Relaxed surfaces of Zn2As2Mg4Te3 (I-4m2)

Miller indices refer to the conventional cell with roughly a = 4.3 Å, c = 32.7 Å. A slab's termination, or an adsorbate's site, needn't be the most stable one. Unless it was free, the lattice is the bulk crystal's, which may come from another functional.

A (101) slab (6 As, 12 Mg, 9 Te and 6 Zn atoms), relaxed in r2SCAN+rVV10 with the first 11 atoms held:
33
Lattice="4.2845 0 0 -2.1422 16.6007 0 0 0 26.6712" pbc="T T F"
Zn 2.142 16.048 11.409
As 2.142 0.865 11.593
Mg 0 2.481 11.803
Te 2.142 7.609 12.471
Mg 0 9.324 12.694
As 2.142 14.354 13.349
Zn 0 15.771 13.533
Te 0 3.905 14.149
Mg 2.142 5.618 14.372
Te 0 10.76 15.041
Mg 2.142 12.461 15.263
As 2.142 1.13 7.266
Zn 2.142 16.443 7.636
Te 2.142 8.001 7.794
Mg 0 2.6 7.897
Mg 0 9.334 8.716
As 2.142 14.717 9.258
Zn 0 16.138 9.455
Te 0 4.499 9.831
Mg 2.142 6.287 9.959
Te 0 11.227 10.686
Mg 2.142 12.919 11.107
Zn 2.142 15.541 15.531
As 2.142 0.378 15.811
Mg 0 2 16.228
Te 2.142 7.033 16.798
Mg 0 8.803 17.127
Zn 0 14.995 17.306
As 2.142 13.878 17.531
Mg 2.142 4.663 18.192
Te 0 3.125 18.737
Mg 2.142 11.608 18.765
Te 0 10.151 19.52

A (1 1 10) slab (10 As, 20 Mg, 15 Te and 10 Zn atoms), relaxed in r2SCAN+rVV10 with the first 11 atoms held:
55
Lattice="6.0592 0 0 0 22.3708 0 0 0 23.5534" pbc="T T F"
As 1.515 18.294 11.63
Mg 0 20.519 11.619
Te 1.515 0.436 11.666
Mg 0 2.733 11.721
Te 1.515 5.031 11.777
Mg 0 7.329 11.833
Zn 0 16.217 11.777
Zn 3.03 16.217 11.777
Te 1.515 9.626 11.888
Mg 0 11.914 11.935
As 1.515 14.139 11.924
Te 1.747 4.844 6.901
Te 1.716 9.404 6.974
Te 1.822 13.877 7.037
As 1.648 0.106 7.063
As 1.326 18.216 7.439
Mg 0.692 2.446 7.614
Mg 0.42 7.115 7.611
Mg 0.412 11.668 7.675
Mg 0.319 15.887 7.913
Zn 2.385 20.294 7.912
Zn 5.883 21.548 8.168
Zn 5.521 18.459 8.984
Mg 2.987 0.414 9.34
Te 4.614 2.654 9.352
Mg 3.001 4.939 9.365
Mg 2.957 9.533 9.448
Te 4.532 7.237 9.531
Zn 2.599 17.832 9.486
Te 4.56 11.794 9.616
Mg 2.908 14.041 9.617
As 4.303 20.494 9.555
As 4.527 16.222 9.694
As 4.527 16.211 13.86
Mg 2.908 18.392 13.936
Te 4.56 20.64 13.937
Te 4.532 2.825 14.022
As 4.303 11.939 13.999
Mg 2.957 0.529 14.105
Zn 2.599 14.601 14.067
Mg 3.001 5.123 14.189
Te 4.614 7.409 14.202
Mg 2.987 9.649 14.213
Zn 5.521 13.975 14.569
Zn 5.883 10.885 15.386
Zn 2.385 12.139 15.642
Mg 0.319 16.546 15.641
Mg 0.42 2.947 15.943
Mg 0.692 7.617 15.94
Mg 0.412 20.765 15.878
As 1.326 14.217 16.114
As 1.648 9.956 16.49
Te 1.822 18.556 16.517
Te 1.716 0.658 16.579
Te 1.747 5.218 16.652

A (101) slab (6 As, 12 Mg, 9 Te and 6 Zn atoms), relaxed in r2SCAN+rVV10 with the first 11 atoms held:
33
Lattice="4.2845 0 0 -2.1422 16.6007 0 0 0 26.4499" pbc="T T F"
Te 0 4.458 11.409
Mg 2.142 6.171 11.632
Te 0 11.313 12.301
Mg 2.142 13.014 12.522
Zn 2.142 16.048 12.917
As 2.142 0.865 13.101
Mg 0 2.481 13.312
Te 2.142 7.609 13.979
Mg 0 9.324 14.202
As 2.142 14.354 14.857
Zn 0 15.771 15.041
Te 0 4.887 6.775
Mg 2.142 6.225 7.696
Te 0 11.824 7.775
As 2.142 1.377 8.867
Mg 0 3.148 8.897
Mg 2.142 13.047 8.852
Zn 0 0.194 8.994
Te 2.142 8.16 9.653
Mg 0 9.945 9.785
As 2.142 14.926 10.641
Zn 0 16.385 10.834
Te 0 4.02 15.662
Mg 2.142 5.741 16.083
Te 0 10.651 16.628
Mg 2.142 12.402 16.811
Mg 0 1.763 17.125
Zn 2.142 15.342 17.157
As 2.142 0.354 17.372
Mg 0 8.336 18.076
Te 2.142 6.804 18.623
Zn 0 14.86 18.816
As 2.142 13.746 19.037

A (118) slab (10 As, 20 Mg, 15 Te and 10 Zn atoms), relaxed in r2SCAN+rVV10 with the first 20 atoms held:
55
Lattice="6.0592 0 0 3.0296 20.4413 0 0 0 26.2652" pbc="T T F"
As 4.544 6.326 11.041
Zn 3.03 4.277 11.413
Zn 6.059 4.277 11.413
As 4.544 2.228 11.786
Mg 3.03 0.017 12.04
Te 7.574 18.179 12.243
Mg 6.059 15.89 12.438
Te 7.574 13.599 12.633
Mg 6.059 11.309 12.828
Te 1.515 9.02 13.024
Mg 6.059 6.74 13.227
As 1.515 4.53 13.481
Zn 3.03 2.481 13.853
Zn 6.059 2.481 13.853
As 1.515 0.432 14.226
Mg 3.03 18.662 14.479
Te 4.544 16.383 14.682
Mg 3.03 14.094 14.878
Te 4.544 11.803 15.073
Mg 3.03 9.513 15.268
Te 4.587 1.781 7.184
Te 7.899 17.411 7.353
Mg 6.648 19.754 7.701
Te 7.872 12.859 7.823
Mg 6.549 15.201 8.239
As 1.822 8.185 8.448
Mg 6.851 10.557 8.847
Zn 2.713 6.138 9.35
Mg 3.074 2.191 9.391
As 1.393 4.123 9.37
Mg 6.039 1.892 9.504
Zn 6.143 7.03 9.475
Te 4.652 20.087 9.636
Mg 2.925 17.768 9.894
Te 4.586 15.55 10.104
Mg 3.041 13.239 10.29
Te 4.641 10.909 10.462
Mg 3.1 8.63 10.806
Te 4.485 7.135 15.425
As 4.499 2.67 15.822
Mg 2.952 4.837 15.869
Zn 2.85 0.653 16.313
As 7.328 18.919 16.371
Zn 5.688 0.337 16.994
Mg 6.531 12.125 16.976
Mg 5.883 16.665 17.155
Mg 6.469 7.54 17.285
Te 7.733 14.51 17.282
Mg 6.259 3.236 17.618
Te 1.744 9.839 17.709
Zn 2.714 17.718 17.865
As 1.494 1.151 18.301
Te 1.681 5.371 18.264
Zn 4.67 19.357 18.942
As 4.445 17.099 19.283

A (116) slab (8 As, 16 Mg, 12 Te and 8 Zn atoms), relaxed in r2SCAN+rVV10 with the first 18 atoms held:
44
Lattice="6.0592 0 0 0 18.8042 0 0 0 25.2338" pbc="T T F"
As 1.515 10.537 10.656
Mg 3.03 1.398 10.8
Zn 0 8.554 11.291
Zn 3.03 8.554 11.291
Te 4.544 17.956 11.291
Mg 3.03 15.71 11.781
As 1.515 6.571 11.926
Te 4.544 13.466 12.272
Mg 0 4.412 12.464
Mg 3.03 11.232 12.769
Te 1.515 2.178 12.961
As 4.544 9.073 13.308
Mg 0 18.738 13.453
Zn 0 7.09 13.943
Zn 3.03 7.09 13.943
Te 1.515 16.492 13.943
Mg 0 14.246 14.433
As 4.544 5.106 14.578
Te 1.594 5.432 7.429
As 4.884 12.046 7.824
Mg 0.639 3.069 8.314
Te 1.883 0.715 8.352
Zn 5.665 10.141 8.919
Zn 3.108 11.294 9.073
As 4.484 8.045 9.394
Te 1.786 15.071 9.397
Mg 0.081 6.154 9.539
Mg 0.498 17.436 9.47
Mg 3.051 5.904 9.695
Mg 0.001 13.019 9.926
Te 4.669 3.675 10.177
Te 1.64 11.968 15.057
Mg 3.03 2.624 15.307
Mg 0.022 9.739 15.539
Mg 3.11 9.49 15.694
Te 4.816 0.573 15.836
As 1.454 7.598 15.84
Mg 3.528 17.012 15.764
Zn 0.079 4.35 16.161
Zn 2.636 5.502 16.314
Mg 3.668 12.575 16.919
Te 4.912 14.928 16.881
As 1.855 3.597 17.41
Te 4.624 10.212 17.805
